Relaxed structures: Pnma NiGe(001) on Im-3m Ta(110)

5 cells of NiGe(001) on 12 of Ta(110), with [1-20] along [1-15]; the film is strained by +2.5% and −1.3% in the plane and −0.5% along its normal. The learned potential PET-MAD placed the film on the substrate, for up to three pairs of terminations. DFT then relaxed up to 6 Å on each side of the interface, with the rest of the substrate held and the rest of the film rigid, and the same atoms of each slab alone.

The strained slab of Pnma NiGe(001) alone (40 Ge and 40 Ni atoms), relaxed in r2SCAN+rVV10:
80
Lattice="2.8527 8.0687 0 -11.4108 0 0 0 0 24" pbc="T T F"
Ge -0.519 2.58 6.803
Ge -6.767 4.344 6.799
Ge -7.283 7.731 6.933
Ge -4.931 1.44 7.009
Ge -1.261 6.054 7.075
Ni -0.859 0.395 7.601
Ni -7.102 2.167 7.584
Ni -2.192 4.016 7.57
Ni -8.446 5.808 7.594
Ni -3.278 7.572 7.642
Ni -4.918 3.523 8.029
Ni 0.395 4.362 8.045
Ni -10.088 1.755 8.055
Ni -5.891 6.119 8.067
Ni -0.798 7.979 8.216
Ge -8.098 0.338 8.47
Ge -2.624 1.966 8.54
Ge 1.067 6.609 8.519
Ge -8.816 3.64 8.595
Ge -3.715 5.442 8.625
Ge -0.128 1.043 9.728
Ge -6.34 2.699 9.721
Ge -1.254 4.218 9.711
Ge -7.489 5.851 9.74
Ge -2.394 7.529 9.808
Ni -4.249 1.57 10.267
Ni 0.886 3.116 10.303
Ni -5.361 4.771 10.304
Ni -0.303 6.316 10.335
Ni -6.585 7.982 10.307
Ni 2.28 7.152 10.935
Ni -6.87 0.769 10.967
Ni -1.729 2.312 10.976
Ni -7.997 3.924 10.958
Ni -2.855 5.553 10.96
Ge -2.707 0.217 11.554
Ge -8.99 1.835 11.582
Ge -3.839 3.456 11.577
Ge 1.298 5.05 11.573
Ge -4.984 6.709 11.565
Ge -5.246 1.214 12.561
Ge -0.111 2.827 12.561
Ge -6.387 4.441 12.561
Ge -1.252 6.055 12.561
Ge -7.529 7.669 12.561
Ni -1.095 0.731 13.18
Ni -7.371 2.344 13.18
Ni -2.236 3.958 13.18
Ni -8.512 5.572 13.18
Ni -3.377 7.186 13.18
Ni -9.963 1.528 13.845
Ni -4.828 3.141 13.845
Ni 0.307 4.755 13.845
Ni -5.969 6.369 13.845
Ni -0.835 7.983 13.845
Ge -7.846 0.401 14.396
Ge -2.711 2.015 14.396
Ge -8.987 3.628 14.396
Ge -3.852 5.242 14.396
Ge 1.283 6.856 14.396
Ge -0.134 1.022 15.506
Ge -6.41 2.636 15.506
Ge -1.275 4.25 15.506
Ge -7.551 5.863 15.506
Ge -2.416 7.477 15.506
Ni -4.309 1.504 16.006
Ni 0.826 3.118 16.006
Ni -5.45 4.732 16.006
Ni -0.315 6.346 16.006
Ni -6.591 7.959 16.006
Ni -6.953 0.668 16.599
Ni -1.819 2.282 16.599
Ni -8.094 3.896 16.599
Ni -2.96 5.51 16.599
Ni 2.175 7.123 16.599
Ge -2.684 0.212 17.137
Ge -8.96 1.825 17.137
Ge -3.825 3.439 17.137
Ge 1.31 5.053 17.137
Ge -4.966 6.667 17.137
